Relaxed surfaces of NaAsN2 (I-42d)

Miller indices refer to the conventional cell with roughly a = 5.2 Å, c = 7.3 Å. A slab's termination, or an adsorbate's site, needn't be the most stable one. Unless it was free, the lattice is the bulk crystal's, which may come from another functional.

A (111) slab (28 As, 56 N and 28 Na atoms), relaxed in r2SCAN+rVV10 with the first 40 atoms held:
112
Lattice="7.42 0 0 0 16.17 0 0 0 26.3572" pbc="T T F"
N 5.903 3.727 11.419
N 2.193 11.812 11.419
As 0 4.68 11.53
Na 3.71 4.68 11.53
Na 0 12.765 11.53
As 3.71 12.765 11.53
N 4.048 1.591 11.642
N 0.338 9.676 11.642
N 7.082 1.28 12.243
N 3.372 9.365 12.243
Na 1.855 2.233 12.355
As 5.565 2.233 12.355
As 1.855 10.318 12.355
Na 5.565 10.318 12.355
N 5.227 7.229 12.466
N 1.517 15.314 12.466
N 2.193 6.918 13.067
N 5.903 15.003 13.067
Na 0 7.871 13.179
As 3.71 7.871 13.179
As 0 15.956 13.179
Na 3.71 15.956 13.179
N 0.338 4.782 13.29
N 4.048 12.867 13.29
N 3.372 4.472 13.891
N 7.082 12.557 13.891
As 1.855 5.425 14.003
Na 5.565 5.425 14.003
Na 1.855 13.51 14.003
As 5.565 13.51 14.003
N 5.227 2.335 14.114
N 1.517 10.42 14.114
N 2.193 2.025 14.715
N 5.903 10.11 14.715
Na 0 2.978 14.827
As 3.71 2.978 14.827
As 0 11.063 14.827
Na 3.71 11.063 14.827
N 4.048 7.973 14.938
N 0.338 16.058 14.938
Na 3.702 13.328 6.928
N 1.695 14.6 7.14
Na 1.836 1.067 7.387
N 5.248 5.718 7.396
N 6.11 14.702 7.537
As 4.874 15.914 7.792
Na 5.72 3.459 7.974
N 0.572 2.991 8.139
Na 0.062 6.658 8.106
N 4.105 11.397 8.129
As 0.388 14.581 8.166
N 2.208 5.438 8.261
As 3.944 5.814 8.43
Na 3.743 9.014 8.688
N 3.464 3.014 8.964
As 1.816 3.828 9
N 1.415 8.882 9.032
Na 1.921 11.585 8.961
N 7.063 11.12 9.06
N 5.221 0.771 9.177
As 5.364 11.553 9.208
N 2.191 0.59 9.808
N 5.859 8.665 9.807
As 3.708 1.539 9.907
Na 7.387 1.595 9.932
As 0.029 9.519 9.851
N 0.384 14.615 9.941
N 4.044 6.53 10.053
N 7.116 6.211 10.634
Na 1.873 7.155 10.617
N 3.424 14.282 10.618
As 5.597 7.156 10.715
Na 5.606 15.125 10.704
As 1.928 15.231 10.71
N 1.484 3.976 10.805
N 5.257 12.176 10.864
N 3.366 15.767 15.544
N 7.128 7.721 15.618
As 5.548 8.65 15.647
As 1.833 0.541 15.676
Na 5.626 0.615 15.693
Na 1.916 8.741 15.678
N 1.526 5.542 15.794
N 5.226 13.632 15.764
N 5.912 5.148 16.264
As 7.338 6.109 16.288
N 2.258 13.184 16.28
Na 0.082 14.115 16.308
Na 3.765 6.042 16.414
As 3.672 14.245 16.435
N 4.011 3.145 16.609
N 0.306 11.181 16.61
N 3.14 10.524 16.983
N 7.004 2.673 17.074
Na 1.773 3.596 17.231
As 5.559 3.735 17.449
N 5.252 8.719 17.446
As 1.818 11.826 17.45
N 1.492 0.599 17.453
Na 5.667 12.108 17.518
Na 3.702 1.087 18.007
N 5.882 0.369 18.066
As 3.969 9.65 18.241
N 4.02 14.381 18.215
As 0.032 1.378 18.282
N 0.451 5.981 18.271
Na 7.283 9.599 18.305
As 5.724 14.862 18.534
N 0.914 6.993 18.709
N 6.938 13.738 18.802
Na 1.719 14.597 18.893
N 1.357 7.969 19.143

A (110) slab (6 As, 12 N and 6 Na atoms), relaxed in r2SCAN+rVV10:
24
Lattice="5.1638 0 0 -0.1672 5.1611 0 0 0 24.7712" pbc="T T F"
N 4.179 4.941 7.26
Na 4.936 2.447 7.363
As 2.898 0.076 8.027
N 2.03 1.642 8.132
N 1.997 4.246 9.311
Na 0.14 0.084 9.561
As 2.451 2.547 9.626
N 4.167 2.139 9.938
N 1.577 2.138 11.137
As 5.03 2.565 11.46
Na 2.401 5.158 11.488
N 4.572 4.271 11.781
N 4.656 1.69 12.99
Na 2.484 2.577 13.283
As 4.946 5.145 13.312
N 1.494 4.719 13.634
N 4.083 4.72 14.833
As 2.367 5.128 15.145
Na 0.057 2.665 15.21
N 2.08 1.666 15.46
N 1.947 4.223 16.639
As 2.814 2.656 16.744
Na 4.853 5.027 17.408
N 4.262 2.36 17.511

A (111) slab (14 As, 28 N and 14 Na atoms), relaxed in r2SCAN+rVV10 with the first 20 atoms held:
56
Lattice="7.42 0 0 3.71 8.085 0 0 0 26.2455" pbc="T T F"
N 2.193 2.025 11.307
As 3.71 2.978 11.419
Na 7.42 2.978 11.419
N 4.048 7.973 11.53
N 7.082 7.663 12.131
As 1.855 0.531 12.243
Na 5.565 0.531 12.243
N 8.937 5.526 12.355
N 5.903 5.216 12.955
Na 3.71 6.169 13.067
As 7.42 6.169 13.067
N 4.048 3.079 13.179
N 7.082 2.769 13.779
Na 1.855 3.722 13.891
As 5.565 3.722 13.891
N 1.517 0.633 14.003
N 5.903 0.322 14.603
Na 3.71 1.275 14.715
As 7.42 1.275 14.715
N 7.758 6.271 14.827
N 8.925 3.837 7.267
Na 1.773 1.461 7.687
Na 3.683 4.611 7.928
N 5.925 3.795 8.202
N 4.04 1.647 8.251
As 7.674 4.12 8.33
N 7.112 1.363 8.934
N 5.108 7.216 8.938
As 5.525 2.199 8.962
Na 7.373 7.712 9.49
N 9.585 6.962 9.712
As 3.705 7.878 9.744
N 7.791 4.832 9.942
Na 5.566 5.391 10.437
N 3.419 4.503 10.522
As 9.341 5.454 10.611
N 5.224 2.321 10.751
N 3.377 5.989 15.416
Na 5.607 6.946 15.522
As 9.257 6.921 15.554
N 5.226 3.821 15.666
N 2.216 3.508 16.21
Na 7.466 4.33 16.197
As 3.708 4.493 16.324
N 7.786 1.351 16.511
N 3.43 1.035 17.059
As 1.927 2.008 17.16
N 8.943 6.961 17.334
Na 5.65 2.164 17.471
N 5.932 6.759 17.901
Na 3.726 7.439 17.9
N 4.023 4.672 18.1
As 7.51 7.719 18.2
As 5.747 5.085 18.399
N 6.943 3.949 18.676
Na 9.145 4.812 18.744

A (101) slab (12 As, 24 N and 12 Na atoms), relaxed in r2SCAN+rVV10:
48
Lattice="5.2467 0 0 0 8.8956 0 0 0 27.5308" pbc="T T F"
N 3.423 4.433 7.45
Na 2.864 6.786 7.665
Na 5.24 3.037 7.831
N 4.055 1.113 8.883
N 1.292 5.484 8.893
As 2.641 4.266 8.987
As 5.243 8.683 9.045
N 1.774 2.767 9.545
N 4.387 7.225 9.599
As 2.653 1.298 10.022
N 1.405 0.01 10.15
As 5.23 5.684 10.078
N 3.896 4.516 10.288
Na 5.229 2.711 11.101
Na 2.591 7.073 11.071
N 3.448 1.214 11.641
N 0.806 5.676 11.677
Na 5.223 8.567 12.145
Na 2.579 4.161 12.205
N 1.28 2.374 13.091
N 3.886 6.815 13.078
As 2.597 1.16 13.229
As 5.201 5.607 13.25
N 1.754 8.56 13.745
N 4.377 4.104 13.786
As 5.22 2.608 14.302
As 2.578 7.057 14.28
N 3.904 1.394 14.44
N 1.262 5.849 14.453
Na 5.202 8.503 15.326
Na 2.599 4.096 15.385
N 0.824 2.555 15.889
N 3.429 6.988 15.854
Na 2.605 1.057 16.43
Na 5.214 5.591 16.46
N 1.272 8.148 17.243
N 4.028 3.759 17.381
As 0.03 2.47 17.509
As 2.606 6.98 17.453
N 1.764 5.439 17.932
N 4.397 1.001 17.986
As 2.619 3.981 18.486
As 0.018 8.398 18.544
N 1.432 2.655 18.648
N 3.916 7.18 18.638
Na 2.616 0.731 19.7
Na 0.241 5.878 19.865
N 0.8 8.231 20.08

A (112) slab (10 As, 20 N and 10 Na atoms), relaxed in r2SCAN+rVV10 with the first 8 atoms held:
40
Lattice="5.1638 0 0 0 7.42 0 0 0 26.0225" pbc="T T F"
N 3.298 0.338 12.571
N 0.716 5.227 12.571
N 1.202 2.193 13.041
N 3.784 3.372 13.041
Na 0.334 0 13.451
As 2.916 1.855 13.451
As 0.334 3.71 13.451
Na 2.916 5.565 13.451
N 3.274 0.374 7.7
N 0.692 5.191 7.7
Na 3.008 5.572 7.899
Na 0.427 7.413 7.899
N 1.064 2.126 8.063
N 3.646 3.439 8.063
As 2.798 1.922 8.301
As 0.216 3.643 8.301
N 3.326 1.436 9.998
N 0.744 4.129 9.998
N 3.709 5.87 10.495
N 1.127 7.115 10.495
Na 0.354 1.844 10.771
Na 2.936 3.721 10.771
As 0.266 5.615 10.871
As 2.848 7.37 10.871
N 3.384 1.504 15.153
N 0.802 4.061 15.153
N 3.846 5.883 15.665
N 1.264 7.102 15.665
Na 0.377 1.901 16.011
Na 2.959 3.664 16.011
As 2.995 0.006 16.053
As 0.413 5.559 16.053
N 3.47 0.319 17.772
N 0.888 5.246 17.772
N 1.446 2.242 18.068
N 4.028 3.323 18.068
Na 0.638 0.072 18.374
Na 3.22 5.493 18.374
As 3.104 1.878 18.69
As 0.523 3.687 18.69
